Relaxed structures: Ca2SnSe4

One point defect at a time was put into Ca2SnSe4: Se vacancy (4-fold site); Se-on-Sn antisite; Sn interstitial. The perfect cell has 28 atoms. Its lattice was held, and the atoms relaxed.

A neutral Se vacancy (4-fold site) in Ca2SnSe4 (Cmmm), 28-atom cell, relaxed in r2SCAN (VASP):
27
Lattice="-8.4847 0 0 4.2424 -5.9055 8.0482 4.2424 5.9055 8.0482" pbc="T T T"
Se -2.274 -0.001 0.195
Sn -3.865 -0.001 2.296
Ca 2.056 -2.957 4.037
Se -6.01 -0.001 3.989
Ca 2.056 2.954 4.037
Se -2.166 -0.001 4.24
Se -0.032 -2.913 6.015
Se -4.226 -2.781 6.011
Se -4.226 2.778 6.011
Se -0.032 2.91 6.015
Sn -4.237 -0.001 6.091
Ca 2.091 -2.981 7.992
Ca -2.099 -2.84 7.99
Se 2.357 -0.001 7.993
Ca -2.099 2.837 7.99
Ca 2.091 2.978 7.992
Se -2.348 -0.001 8.124
Se -0.05 -3.267 10.027
Se 4.244 -2.771 9.999
Sn 4.17 -0.001 10.048
Se 4.244 2.768 9.999
Se -0.05 3.264 10.027
Se 2.146 -0.001 11.775
Ca 2.146 -2.909 12.04
Ca 2.146 2.906 12.04
Se 5.989 -0.001 12.132
Sn 4.058 -0.001 14.052

A neutral Se vacancy (4-fold site) in Ca2SnSe4 (Cmmm), 28-atom cell, relaxed in PBEsol (VASP):
27
Lattice="-8.4013 0 0 4.2007 -5.8572 7.9691 4.2007 5.8572 7.9691" pbc="T T T"
Se -2.253 -0.001 0.166
Sn -3.84 -0.001 2.28
Ca 2.034 -2.932 3.997
Se -5.984 -0.001 3.954
Ca 2.034 2.929 3.997
Se -2.118 -0.001 4.207
Se -0.039 -2.888 5.96
Se -4.191 -2.781 5.952
Sn -4.195 -0.001 6.036
Se -4.191 2.778 5.952
Se -0.039 2.886 5.96
Ca 2.068 -2.953 7.918
Ca -2.093 -2.818 7.917
Se 2.311 -0.001 7.935
Ca -2.093 2.815 7.917
Ca 2.068 2.95 7.918
Se -2.292 -0.001 8.044
Se -0.054 -3.218 9.93
Se 4.198 -2.771 9.904
Se 4.198 2.768 9.904
Se -0.054 3.215 9.93
Sn 4.14 -0.001 9.952
Se 2.105 -0.001 11.664
Ca 2.115 -2.882 11.92
Ca 2.115 2.879 11.92
Se 5.998 -0.001 11.98
Sn 4.077 -0.001 13.891

A neutral Se-on-Sn antisite in Ca2SnSe4 (Cmmm), 28-atom cell, relaxed in r2SCAN (VASP):
{"group": "Immm", "cell": {"a": 8.485, "b": 11.811, "c": 16.096}, "sites": [["Ca", "16o", 0.2495, 0.2505, 0.1248], ["Se", "2d", 0, 0.5, 0], ["Se", "4g", 0, 0.272, 0], ["Se", "4h", 0, 0.2679, 0.5], ["Se", "8l", 0, 0.2674, 0.2503], ["Se", "8m", 0.2197, 0.5, 0.1239], ["Se", "8m", 0.223, 0.5, 0.3748], ["Sn", "2b", 0, 0.5, 0.5], ["Sn", "4j", 0, 0.5, 0.2497]]}

A neutral Se-on-Sn antisite in Ca2SnSe4 (Cmmm), 28-atom cell, relaxed in PBEsol (VASP):
{"group": "Immm", "cell": {"a": 8.401, "b": 11.714, "c": 15.938}, "sites": [["Ca", "16o", 0.2496, 0.2506, 0.1249], ["Se", "2d", 0, 0.5, 0], ["Se", "4g", 0, 0.2726, 0], ["Se", "4h", 0, 0.2663, 0.5], ["Se", "8l", 0, 0.2658, 0.2502], ["Se", "8m", 0.2214, 0.5, 0.1227], ["Se", "8m", 0.2254, 0.5, 0.3746], ["Sn", "2b", 0, 0.5, 0.5], ["Sn", "4j", 0, 0.5, 0.2492]]}

A neutral Sn interstitial in Ca2SnSe4 (Cmmm), 28-atom cell, relaxed in r2SCAN (VASP):
{"group": "Immm", "cell": {"a": 8.485, "b": 11.811, "c": 16.096}, "sites": [["Ca", "16o", 0.2471, 0.2488, 0.3734], ["Se", "4g", 0, 0.2551, 0], ["Se", "4h", 0, 0.2688, 0.5], ["Se", "8l", 0, 0.258, 0.2487], ["Se", "8m", 0.2271, 0.5, 0.1176], ["Se", "8m", 0.2348, 0.5, 0.3789], ["Sn", "2a", 0, 0, 0], ["Sn", "2b", 0, 0.5, 0.5], ["Sn", "2d", 0, 0.5, 0], ["Sn", "4j", 0, 0.5, 0.243]]}

A neutral Sn interstitial in Ca2SnSe4 (Cmmm), 28-atom cell, relaxed in PBEsol (VASP):
{"group": "Immm", "cell": {"a": 8.401, "b": 11.714, "c": 15.938}, "sites": [["Ca", "16o", 0.2472, 0.2488, 0.3736], ["Se", "4g", 0, 0.2543, 0], ["Se", "4h", 0, 0.2667, 0.5], ["Se", "8l", 0, 0.2581, 0.2487], ["Se", "8m", 0.2308, 0.5, 0.1184], ["Se", "8m", 0.2363, 0.5, 0.3774], ["Sn", "2a", 0, 0, 0], ["Sn", "2b", 0, 0.5, 0.5], ["Sn", "2d", 0, 0.5, 0], ["Sn", "4j", 0, 0.5, 0.2428]]}
